Relaxed crystal structures

Li3Ni4Si2 (P-3m1), relaxed in r2SCAN:
{"group": "P-3m1", "cell": {"a": 3.866, "c": 7.46}, "sites": [["Li", "1a", 0, 0, 0], ["Li", "2d", "1/3", "2/3", 0.4432], ["Ni", "2c", 0, 0, 0.3067], ["Ni", "2d", "1/3", "2/3", 0.1072], ["Si", "2d", "1/3", "2/3", 0.7879]]}

Li3Ni4Sn2 (P-3m1), relaxed in r2SCAN:
{"group": "P-3m1", "cell": {"a": 4.191, "c": 7.821}, "sites": [["Li", "1a", 0, 0, 0], ["Li", "2d", "1/3", "2/3", 0.4345], ["Ni", "2c", 0, 0, 0.3322], ["Ni", "2d", "1/3", "2/3", 0.1063], ["Sn", "2d", "1/3", "2/3", 0.779]]}

Li3Ni4Ga2 (P-3m1), relaxed in r2SCAN:
{"group": "P-3m1", "cell": {"a": 3.981, "c": 7.484}, "sites": [["Li", "1a", 0, 0, 0], ["Li", "2d", "1/3", "2/3", 0.4438], ["Ni", "2c", 0, 0, 0.3222], ["Ni", "2d", "1/3", "2/3", 0.1101], ["Ga", "2d", "1/3", "2/3", 0.7844]]}

Li3Ni2Al4 (P-3m1), relaxed in r2SCAN:
{"group": "P-3m1", "cell": {"a": 4.128, "c": 7.83}, "sites": [["Li", "1a", 0, 0, 0], ["Li", "2d", "1/3", "2/3", 0.459], ["Ni", "2d", "1/3", "2/3", 0.7922], ["Al", "2c", 0, 0, 0.3162], ["Al", "2d", "1/3", "2/3", 0.1175]]}

Li3Ni4Al2 (P-3m1), relaxed in r2SCAN:
{"group": "P-3m1", "cell": {"a": 3.979, "c": 7.528}, "sites": [["Li", "1a", 0, 0, 0], ["Li", "2d", "1/3", "2/3", 0.442], ["Ni", "2c", 0, 0, 0.3235], ["Ni", "2d", "1/3", "2/3", 0.1103], ["Al", "2d", "1/3", "2/3", 0.7878]]}
